Relaxed structures: Pm-3m VRh3(100) on I-42d MgSiAs2(001)

5 cells of VRh3(100) on 2 of MgSiAs2(001), with [02-1] along [110]; the film is strained by −1.0% and −1.0% in the plane and +1.0% along its normal. The learned potential PET-MAD placed the film on the substrate, for up to three pairs of terminations. DFT then relaxed up to 6 Å on each side of the interface, with the rest of the substrate held and the rest of the film rigid, and the same atoms of each slab alone.

The interface (36 As, 18 Mg, 60 Rh, 18 Si and 20 V atoms), relaxed in r2SCAN+rVV10:
152
Lattice="5.9008 5.9008 0 -5.9008 5.9008 0 0 0 51.2" pbc="T T F"
As 1.147 3.676 6.735
As 1.147 9.577 6.735
Mg -5.557 5.646 8.154
Mg 0.344 5.646 8.154
Si 2.47 3.303 8.432
Si 2.47 9.204 8.432
As -1.699 4.504 9.497
As 4.202 4.504 9.497
As -4.203 7.345 9.593
As 1.698 7.345 9.593
Mg -0.064 2.935 10.847
Mg -0.064 8.835 10.847
Si -2.931 5.905 10.964
Si 2.97 5.905 10.964
As -4.453 4.613 12.221
As 1.448 4.613 12.221
As -1.476 7.176 12.279
As 4.425 7.176 12.279
Si 0 0 13.58
Mg -2.95 2.95 13.58
Mg 2.95 2.95 13.58
Si 0 5.901 13.58
As 1.262 1.475 14.914
As -1.262 4.426 14.914
As 1.262 7.376 14.914
As -1.262 10.326 14.914
Si 0 2.95 16.248
Mg -2.95 5.901 16.248
Mg 2.95 5.901 16.248
Si 0 8.851 16.248
As -1.475 1.688 17.581
As 1.475 4.213 17.581
As -1.475 7.589 17.581
As 1.475 10.114 17.581
Mg 0 0 18.915
Si -2.95 2.95 18.915
Si 2.95 2.95 18.915
Mg 0 5.901 18.915
As -1.688 4.426 20.249
As 4.213 4.426 20.249
As -4.213 7.376 20.249
As 1.688 7.376 20.249
Mg 0 2.95 21.582
Si -2.95 5.901 21.582
Si 2.95 5.901 21.582
Mg 0 8.851 21.582
As -4.426 4.638 22.916
As 1.475 4.638 22.916
As -1.475 7.163 22.916
As 4.426 7.163 22.916
Si 0 0 24.25
Mg -2.95 2.95 24.25
Mg 2.95 2.95 24.25
Si 0 5.901 24.25
As 1.24 1.454 25.65
As -1.356 4.515 25.552
As -1.349 10.406 25.553
As 1.242 7.345 25.657
Si -0.08 3.035 26.846
Si -0.057 8.95 26.844
Mg 3.226 6.122 27.125
Mg -2.667 6.161 27.112
As 1.717 4.021 27.862
As 1.76 9.918 27.857
As -1.205 1.928 28.611
As -1.19 7.898 28.679
Mg -5.222 5.976 29.192
Mg 0.712 6.024 29.211
As -1.952 5.083 29.567
As 3.82 5.071 29.648
Si 2.22 2.513 29.67
Si 2.199 8.459 29.706
Rh -1.757 3.085 30.864
Rh -1.791 8.997 30.962
Rh -2.994 6.601 31.15
Rh 0.527 1.9 31.213
Rh 1.672 4.295 31.201
Rh 2.896 6.641 31.217
Rh 0.507 7.824 31.237
Rh -4.184 4.3 31.274
Rh 5.301 5.454 31.433
Rh -0.633 5.461 31.463
V 2.275 2.527 32.995
V -1.238 1.321 33.081
Rh -0.082 3.611 33.094
Rh 3.432 4.795 33.082
V -2.453 4.853 33.075
Rh -4.706 6.12 33.128
V 1.186 6.141 33.064
Rh -1.304 7.288 33.092
Rh 2.355 8.423 33.071
V -0.032 9.571 33.061
Rh 0.535 1.921 35.022
Rh -1.834 3.104 35.01
Rh -4.193 4.286 34.997
Rh 1.707 4.275 35.002
Rh -0.648 5.458 34.979
Rh 5.25 5.459 34.971
Rh -2.998 6.648 35.034
Rh 2.899 6.633 34.978
Rh 0.538 7.813 34.978
Rh -1.833 9.002 35.024
V -1.237 1.333 36.876
V 2.303 2.513 36.876
Rh -0.057 3.693 36.876
V -2.417 4.873 36.876
Rh 3.484 4.873 36.876
Rh -4.777 6.054 36.876
V 1.123 6.054 36.876
Rh -1.237 7.234 36.876
Rh 2.303 8.414 36.876
V -0.057 9.594 36.876
Rh 0.533 1.923 38.779
Rh -1.827 3.103 38.779
Rh -4.188 4.283 38.779
Rh 1.713 4.283 38.779
Rh -0.647 5.464 38.779
Rh 5.254 5.464 38.779
Rh -3.007 6.644 38.779
Rh 2.894 6.644 38.779
Rh 0.533 7.824 38.779
Rh -1.827 9.004 38.779
V -1.236 1.333 40.603
V 2.304 2.513 40.603
V -2.416 4.874 40.603
V 1.124 6.054 40.603
V -0.056 9.594 40.603
Rh -0.057 3.693 40.675
Rh 3.483 4.873 40.675
Rh -4.778 6.054 40.675
Rh -1.237 7.234 40.675
Rh 2.303 8.414 40.675
Rh 0.532 1.922 42.588
Rh -1.827 3.102 42.587
Rh -4.189 4.282 42.588
Rh 1.713 4.282 42.587
Rh -0.648 5.462 42.588
Rh 5.254 5.462 42.587
Rh -3.007 6.642 42.587
Rh 2.892 6.643 42.588
Rh 0.533 7.822 42.587
Rh -1.829 9.003 42.588
V -1.235 1.336 44.304
V 2.306 2.516 44.304
V -2.415 4.876 44.304
V 1.126 6.056 44.304
V -0.055 9.597 44.304
Rh -0.058 3.692 44.502
Rh 3.482 4.872 44.502
Rh -4.779 6.052 44.502
Rh -1.239 7.232 44.502
Rh 2.302 8.412 44.502

The strained slab of Pm-3m VRh3(100) alone (60 Rh and 20 V atoms), relaxed in r2SCAN+rVV10:
80
Lattice="5.9008 5.9008 0 -5.9008 5.9008 0 0 0 26.88" pbc="T T F"
Rh 0.525 1.921 6.825
Rh -1.835 3.101 6.825
Rh -4.195 4.281 6.825
Rh 1.705 4.281 6.825
Rh -0.655 5.461 6.825
Rh 5.246 5.461 6.825
Rh -3.015 6.641 6.825
Rh 2.886 6.641 6.825
Rh 0.525 7.821 6.825
Rh -1.835 9.002 6.825
V -1.245 1.33 8.502
V 2.296 2.51 8.502
V -2.425 4.871 8.502
V 1.116 6.051 8.502
V -0.065 9.591 8.502
Rh -0.065 3.691 8.649
Rh 3.475 4.871 8.649
Rh -4.786 6.051 8.649
Rh -1.245 7.231 8.649
Rh 2.295 8.412 8.649
Rh 0.525 1.921 10.532
Rh -1.835 3.101 10.532
Rh -4.196 4.281 10.532
Rh 1.705 4.281 10.532
Rh -0.655 5.461 10.532
Rh 5.246 5.461 10.532
Rh -3.015 6.641 10.532
Rh 2.885 6.641 10.532
Rh 0.525 7.822 10.532
Rh -1.835 9.002 10.532
V -1.245 1.331 12.404
V 2.295 2.511 12.404
Rh -0.065 3.691 12.404
V -2.425 4.871 12.404
Rh 3.475 4.871 12.404
Rh -4.786 6.051 12.404
V 1.115 6.051 12.404
Rh -1.245 7.231 12.404
Rh 2.295 8.412 12.404
V -0.065 9.592 12.404
Rh 0.525 1.921 14.307
Rh -1.835 3.101 14.307
Rh -4.196 4.281 14.307
Rh 1.705 4.281 14.307
Rh -0.655 5.461 14.307
Rh 5.246 5.461 14.307
Rh -3.015 6.641 14.307
Rh 2.885 6.641 14.307
Rh 0.525 7.822 14.307
Rh -1.835 9.002 14.307
V -1.244 1.331 16.13
V 2.296 2.511 16.13
V -2.425 4.871 16.13
V 1.116 6.051 16.13
V -0.064 9.592 16.13
Rh -0.065 3.691 16.203
Rh 3.475 4.871 16.203
Rh -4.786 6.051 16.203
Rh -1.245 7.231 16.203
Rh 2.295 8.412 16.203
Rh 0.524 1.919 18.116
Rh -1.836 3.099 18.115
Rh -4.197 4.28 18.116
Rh 1.705 4.28 18.115
Rh -0.657 5.46 18.116
Rh 5.245 5.46 18.115
Rh -3.016 6.64 18.115
Rh 2.884 6.64 18.116
Rh 0.525 7.82 18.115
Rh -1.837 9 18.116
V -1.243 1.333 19.832
V 2.297 2.514 19.832
V -2.423 4.874 19.832
V 1.117 6.054 19.832
V -0.063 9.595 19.832
Rh -0.067 3.689 20.029
Rh 3.474 4.869 20.029
Rh -4.787 6.049 20.029
Rh -1.247 7.23 20.029
Rh 2.294 8.41 20.029

The interface (36 As, 18 Mg, 60 Rh, 18 Si and 20 V atoms), relaxed in r2SCAN+rVV10:
152
Lattice="5.9008 5.9008 0 -5.9008 5.9008 0 0 0 51.2" pbc="T T F"
As 1.147 3.676 6.753
As 1.147 9.577 6.753
Mg -5.557 5.646 8.172
Mg 0.344 5.646 8.172
Si 2.47 3.303 8.45
Si 2.47 9.204 8.45
As -1.699 4.504 9.515
As 4.202 4.504 9.515
As -4.203 7.345 9.611
As 1.698 7.345 9.611
Mg -0.064 2.935 10.865
Mg -0.064 8.835 10.865
Si -2.931 5.905 10.982
Si 2.97 5.905 10.982
As -4.453 4.613 12.239
As 1.448 4.613 12.239
As -1.476 7.176 12.297
As 4.425 7.176 12.297
Si 0 0 13.598
Mg -2.95 2.95 13.598
Mg 2.95 2.95 13.598
Si 0 5.901 13.598
As 1.262 1.475 14.932
As -1.262 4.426 14.932
As 1.262 7.376 14.932
As -1.262 10.326 14.932
Si 0 2.95 16.266
Mg -2.95 5.901 16.266
Mg 2.95 5.901 16.266
Si 0 8.851 16.266
As -1.475 1.688 17.6
As 1.475 4.213 17.6
As -1.475 7.589 17.6
As 1.475 10.114 17.6
Mg 0 0 18.933
Si -2.95 2.95 18.933
Si 2.95 2.95 18.933
Mg 0 5.901 18.933
As -1.688 4.426 20.267
As 4.213 4.426 20.267
As -4.213 7.376 20.267
As 1.688 7.376 20.267
Mg 0 2.95 21.601
Si -2.95 5.901 21.601
Si 2.95 5.901 21.601
Mg 0 8.851 21.601
As -4.426 4.638 22.934
As 1.475 4.638 22.934
As -1.475 7.163 22.934
As 4.426 7.163 22.934
Si 0 0 24.268
Mg -2.95 2.95 24.268
Mg 2.95 2.95 24.268
Si 0 5.901 24.268
As 1.3 1.403 25.597
As -1.399 4.584 25.57
As -1.181 10.223 25.561
As 1.223 7.384 25.722
Si -0.139 2.939 26.619
Mg 3.055 5.822 26.733
Si 0.039 8.969 27.159
Mg -2.643 6.175 27.357
As 1.647 3.895 27.699
As -1.663 1.811 27.913
As -4.319 4.413 28.398
Mg 0.856 6.214 29.103
As -1.296 7.932 29.096
Mg 0.216 0.574 29.23
Si 2.589 8.577 29.601
Si 1.909 2.832 29.79
As -0.566 4 29.792
As 3.385 5.336 29.775
Rh 0.271 8.086 31.161
V -4.557 4.588 31.319
Rh -3.446 6.956 31.257
Rh 1.425 4.604 31.357
V -2.035 9.298 31.393
Rh -2.187 3.444 31.468
V -1.017 5.817 31.509
Rh 4.967 5.805 31.48
V 2.61 6.972 31.522
V 0.134 2.25 31.582
Rh -2.776 5.226 33.224
Rh 0.79 6.391 33.221
Rh -1.572 7.565 33.195
Rh -0.389 9.877 33.211
Rh -1.581 1.666 33.305
Rh 1.973 2.827 33.254
Rh -0.376 4.056 33.275
Rh 3.153 5.174 33.287
Rh -5.089 6.372 33.299
Rh 1.926 8.755 33.259
V 0.219 2.238 35.219
Rh -2.178 3.445 35.168
V -4.516 4.604 35.233
Rh 1.386 4.619 35.17
V -0.985 5.79 35.233
Rh 4.936 5.77 35.171
Rh -3.311 6.981 35.169
V 2.551 6.968 35.227
Rh 0.179 8.148 35.164
V -2.161 9.329 35.236
Rh -1.569 1.66 37.07
Rh 1.971 2.84 37.07
Rh -0.389 4.02 37.07
Rh -2.749 5.2 37.07
Rh 3.152 5.2 37.07
Rh -5.11 6.38 37.07
Rh 0.791 6.38 37.07
Rh -1.569 7.561 37.07
Rh 1.971 8.741 37.07
Rh -0.389 9.921 37.07
V 0.201 2.25 38.973
Rh -2.159 3.43 38.973
V -4.519 4.61 38.973
Rh 1.381 4.61 38.973
V -0.979 5.79 38.973
Rh 4.922 5.79 38.973
Rh -3.339 6.97 38.973
V 2.562 6.97 38.973
Rh 0.201 8.151 38.973
V -2.159 9.331 38.973
Rh -1.57 1.659 40.833
Rh 1.971 2.839 40.833
Rh -0.389 4.019 40.833
Rh -2.75 5.199 40.833
Rh 3.151 5.2 40.833
Rh -5.11 6.38 40.833
Rh 0.791 6.38 40.833
Rh -1.569 7.56 40.833
Rh 1.971 8.74 40.833
Rh -0.39 9.92 40.833
Rh -2.159 3.428 42.731
Rh 1.382 4.609 42.731
Rh 4.922 5.789 42.731
Rh -3.339 6.969 42.731
Rh 0.202 8.149 42.731
V 0.201 2.254 42.812
V -4.52 4.614 42.812
V -0.979 5.794 42.812
V 2.561 6.974 42.812
V -2.16 9.335 42.812
Rh -1.568 1.662 44.528
Rh 1.973 2.842 44.528
Rh -0.39 4.023 44.528
Rh -2.748 5.202 44.528
Rh 3.151 5.204 44.528
Rh -5.11 6.384 44.528
Rh 0.792 6.383 44.528
Rh -1.57 7.564 44.528
Rh 1.971 8.744 44.528
Rh -0.388 9.923 44.528

The strained slab of Pm-3m VRh3(100) alone (60 Rh and 20 V atoms), relaxed in r2SCAN+rVV10:
80
Lattice="5.9008 5.9008 0 -5.9008 5.9008 0 0 0 26.88" pbc="T T F"
Rh -2.236 3.439 6.839
Rh 1.308 4.614 6.84
Rh 4.844 5.795 6.84
Rh -3.415 6.983 6.839
Rh 0.126 8.166 6.839
V 0.217 2.254 7.063
V -4.506 4.612 7.063
V -0.965 5.792 7.064
V 2.577 6.974 7.063
V -2.145 9.334 7.063
Rh -1.595 1.667 8.737
Rh 1.946 2.847 8.742
Rh -0.419 4.023 8.738
Rh -2.775 5.208 8.736
Rh 3.122 5.203 8.741
Rh -5.139 6.383 8.738
Rh 0.766 6.388 8.734
Rh -1.598 7.563 8.738
Rh 1.942 8.744 8.74
Rh -0.415 9.928 8.742
V 0.18 2.255 10.742
Rh -2.183 3.436 10.676
V -4.54 4.616 10.742
Rh 1.357 4.617 10.676
V -1 5.796 10.742
Rh 4.898 5.797 10.677
Rh -3.363 6.976 10.676
V 2.541 6.976 10.742
Rh 0.177 8.155 10.676
V -2.18 9.336 10.742
Rh -1.594 1.665 12.571
Rh 1.947 2.845 12.571
Rh -0.413 4.026 12.571
Rh -2.774 5.206 12.571
Rh 3.127 5.206 12.571
Rh -5.134 6.386 12.571
Rh 0.767 6.386 12.571
Rh -1.594 7.566 12.571
Rh 1.947 8.746 12.571
Rh -0.413 9.926 12.571
V 0.177 2.255 14.474
Rh -2.184 3.436 14.474
V -4.544 4.616 14.474
Rh 1.357 4.616 14.474
V -1.003 5.796 14.474
Rh 4.897 5.796 14.474
Rh -3.364 6.976 14.474
V 2.537 6.976 14.474
Rh 0.177 8.156 14.474
V -2.184 9.336 14.474
Rh -1.594 1.664 16.335
Rh 1.946 2.845 16.335
Rh -0.414 4.025 16.334
Rh -2.775 5.205 16.335
Rh 3.127 5.205 16.334
Rh -5.134 6.385 16.334
Rh 0.766 6.385 16.335
Rh -1.594 7.565 16.334
Rh 1.947 8.746 16.334
Rh -0.414 9.926 16.335
Rh -2.183 3.434 18.232
Rh 1.357 4.614 18.232
Rh 4.898 5.794 18.232
Rh -3.364 6.974 18.232
Rh 0.177 8.155 18.232
V 0.176 2.259 18.313
V -4.544 4.62 18.313
V -1.004 5.8 18.313
V 2.537 6.98 18.313
V -2.184 9.34 18.313
Rh -1.592 1.668 20.029
Rh 1.948 2.848 20.029
Rh -0.414 4.029 20.029
Rh -2.772 5.208 20.029
Rh 3.126 5.209 20.029
Rh -5.135 6.389 20.029
Rh 0.768 6.388 20.029
Rh -1.594 7.569 20.029
Rh 1.946 8.749 20.029
Rh -0.412 9.929 20.029
